Relaxed structures: P42/mnm RuO2(100) on P-3m1 Ta2C(01-11)

5 cells of RuO2(100) on 4 of Ta2C(01-11), with [001] along [2-1-10]; the film is strained by +0.6% and −0.2% in the plane and −0.9% along its normal. The learned potential PET-MAD placed the film on the substrate, for up to three pairs of terminations. DFT then relaxed up to 6 Å on each side of the interface, with the rest of the substrate held and the rest of the film rigid, and the same atoms of each slab alone.

The interface (20 C, 60 O, 30 Ru and 40 Ta atoms), relaxed in r2SCAN+rVV10:
150
Lattice="3.1026 0 0 0 22.4768 0 0 0 38.4" pbc="T T F"
C 0.001 5.227 7.23
C 1.552 10.846 7.23
C 0.001 16.465 7.23
C 1.552 22.085 7.23
Ta 0.002 1.061 7.273
Ta 1.554 6.681 7.273
Ta 0.002 12.3 7.273
Ta 1.554 17.919 7.273
Ta 1.551 3.74 7.532
Ta 3.102 9.359 7.532
Ta 1.551 14.979 7.532
Ta 3.102 20.598 7.532
Ta 0 5.383 9.534
Ta 1.551 11.002 9.534
Ta 0 16.622 9.534
Ta 1.551 22.241 9.534
C 1.551 3.861 9.651
C 0 9.48 9.651
C 1.551 15.099 9.651
C 0 20.718 9.651
Ta 3.101 2.329 9.83
Ta 1.55 7.948 9.83
Ta 3.101 13.568 9.83
Ta 1.55 19.187 9.83
Ta 1.551 4.098 11.835
Ta 0 9.717 11.835
Ta 1.551 15.336 11.835
Ta 0 20.955 11.835
C 0 2.57 12.023
C 1.551 8.189 12.023
C 0 13.808 12.023
C 1.551 19.427 12.023
Ta 1.551 1.042 12.211
Ta 0 6.661 12.211
Ta 1.551 12.28 12.211
Ta 0 17.899 12.211
Ta 0.011 2.776 14.204
Ta 1.584 8.39 14.231
Ta 3.095 14.013 14.243
Ta 1.492 19.659 14.207
C 1.547 1.245 14.409
C 0.043 6.867 14.406
C 1.573 12.484 14.384
C 3.017 18.12 14.389
Ta 1.597 5.327 14.491
Ta 0.049 10.948 14.49
Ta 1.456 16.603 14.536
Ta 3.09 22.217 14.558
Ta 1.552 1.437 16.582
Ta 0.091 6.995 16.596
C 0.104 11.069 16.585
Ta 1.593 12.573 16.637
Ta 2.876 18.32 16.581
C 1.633 5.521 16.67
Ta 0.074 4.057 16.801
Ta 2.887 15.352 16.842
C 1.321 16.829 16.846
C 3.069 22.457 16.791
Ta 1.668 9.632 16.909
Ta 1.46 20.921 16.898
O 1.317 14.312 17.734
O 1.296 19.186 17.804
O 1.668 3.003 17.896
O 1.743 7.802 17.929
O 2.017 12.036 18.537
Ru 0.415 22.157 18.901
Ru 0.836 17.527 19.018
Ru 0.215 8.738 19.091
Ru 0.262 4.142 19.314
Ru 0.53 13.042 19.283
O 1.909 0.56 19.847
O 1.815 9.587 19.918
O 1.841 5.08 19.969
O 2.316 18.359 20.015
O 2.081 13.946 20.102
O 0.546 16.125 20.339
O 0.541 20.739 20.32
O 0.378 2.631 20.44
O 0.345 7.295 20.46
O 0.369 11.721 20.602
Ru 2.111 19.876 21.227
Ru 1.941 1.796 21.304
Ru 1.9 6.451 21.335
Ru 2.056 15.382 21.335
Ru 1.915 10.856 21.401
O 0.396 0.954 22.189
O 0.363 5.548 22.22
O 0.375 9.982 22.241
O 0.54 19.031 22.177
O 0.497 14.558 22.263
O 1.959 3.24 22.613
O 2.02 16.808 22.617
O 2.002 21.229 22.615
O 1.96 7.789 22.675
O 1.98 12.257 22.697
Ru 0.415 4.103 23.519
Ru 0.453 17.625 23.534
Ru 0.433 22.062 23.539
Ru 0.419 8.601 23.571
Ru 0.439 13.113 23.557
O 1.984 0.442 24.459
O 1.984 4.937 24.459
O 1.984 9.432 24.459
O 1.984 13.928 24.459
O 1.984 18.423 24.459
O 0.431 2.684 24.83
O 0.431 7.179 24.83
O 0.431 11.674 24.83
O 0.431 16.17 24.83
O 0.431 20.665 24.83
Ru 1.982 1.882 25.755
Ru 1.982 6.377 25.755
Ru 1.982 10.873 25.755
Ru 1.982 15.368 25.755
Ru 1.982 19.863 25.755
O 0.431 1.046 26.647
O 0.431 5.541 26.647
O 0.431 10.037 26.647
O 0.431 14.532 26.647
O 0.431 19.027 26.647
O 1.983 3.292 27.088
O 1.983 7.787 27.088
O 1.983 12.283 27.088
O 1.983 16.778 27.088
O 1.983 21.273 27.088
Ru 0.432 4.141 27.982
Ru 0.432 8.637 27.982
Ru 0.432 13.132 27.982
Ru 0.432 17.627 27.982
Ru 0.432 22.123 27.982
O 1.983 0.489 28.88
O 1.983 4.984 28.88
O 1.983 9.48 28.88
O 1.983 13.975 28.88
O 1.983 18.47 28.88
O 0.431 2.773 29.355
O 0.431 7.269 29.355
O 0.431 11.764 29.355
O 0.431 16.259 29.355
O 0.431 20.755 29.355
Ru 1.982 1.81 30.216
Ru 1.982 6.305 30.216
Ru 1.982 10.801 30.216
Ru 1.982 15.296 30.216
Ru 1.982 19.791 30.216
O 0.428 1.261 31.159
O 0.428 5.757 31.159
O 0.428 10.252 31.159
O 0.428 14.747 31.159
O 0.428 19.243 31.159

The strained slab of P42/mnm RuO2(100) alone (60 O and 30 Ru atoms), relaxed in r2SCAN+rVV10:
90
Lattice="3.1026 0 0 0 22.4768 0 0 0 26.88" pbc="T T F"
O 1.956 3.389 6.925
O 1.956 7.885 6.925
O 1.956 12.38 6.925
O 1.956 16.875 6.926
O 1.956 21.371 6.925
Ru 0.405 3.914 7.88
Ru 0.405 8.409 7.88
Ru 0.405 12.905 7.88
Ru 0.405 17.4 7.88
Ru 0.405 21.895 7.88
O 1.956 0.391 8.739
O 1.956 4.887 8.739
O 1.956 9.382 8.739
O 1.956 13.877 8.739
O 1.956 18.373 8.739
O 0.405 2.597 9.231
O 0.405 7.092 9.231
O 0.405 11.587 9.231
O 0.405 16.083 9.231
O 0.405 20.578 9.231
Ru 1.956 1.742 10.112
Ru 1.956 6.237 10.112
Ru 1.956 10.733 10.112
Ru 1.956 15.228 10.112
Ru 1.956 19.724 10.112
O 0.405 0.879 11
O 0.405 5.375 11
O 0.405 9.87 11
O 0.405 14.365 11
O 0.405 18.861 11
O 1.956 3.127 11.447
O 1.956 7.622 11.447
O 1.956 12.117 11.447
O 1.956 16.613 11.447
O 1.956 21.108 11.447
Ru 0.405 3.968 12.341
Ru 0.405 8.463 12.342
Ru 0.405 12.958 12.342
Ru 0.405 17.454 12.341
Ru 0.405 21.949 12.341
O 1.956 0.303 13.252
O 1.956 4.799 13.252
O 1.956 9.294 13.252
O 1.956 13.79 13.252
O 1.956 18.285 13.252
O 0.403 2.546 13.623
O 0.403 7.041 13.623
O 0.403 11.536 13.623
O 0.403 16.032 13.623
O 0.403 20.527 13.623
Ru 1.954 1.744 14.548
Ru 1.954 6.239 14.548
Ru 1.954 10.735 14.548
Ru 1.954 15.23 14.548
Ru 1.954 19.725 14.548
O 0.404 0.908 15.44
O 0.404 5.403 15.44
O 0.404 9.899 15.44
O 0.404 14.394 15.44
O 0.404 18.889 15.44
O 1.956 3.154 15.881
O 1.956 7.649 15.881
O 1.956 12.145 15.881
O 1.956 16.64 15.881
O 1.956 21.135 15.881
Ru 0.405 4.003 16.775
Ru 0.405 8.498 16.775
Ru 0.405 12.994 16.775
Ru 0.405 17.489 16.775
Ru 0.405 21.985 16.775
O 1.956 0.351 17.672
O 1.956 4.846 17.672
O 1.956 9.342 17.672
O 1.956 13.837 17.672
O 1.956 18.332 17.672
O 0.404 2.635 18.148
O 0.404 7.13 18.148
O 0.404 11.626 18.148
O 0.404 16.121 18.148
O 0.404 20.617 18.148
Ru 1.954 1.672 19.008
Ru 1.954 6.167 19.008
Ru 1.954 10.662 19.008
Ru 1.954 15.158 19.008
Ru 1.954 19.653 19.008
O 0.401 1.123 19.952
O 0.401 5.619 19.952
O 0.401 10.114 19.952
O 0.401 14.609 19.952
O 0.401 19.105 19.952
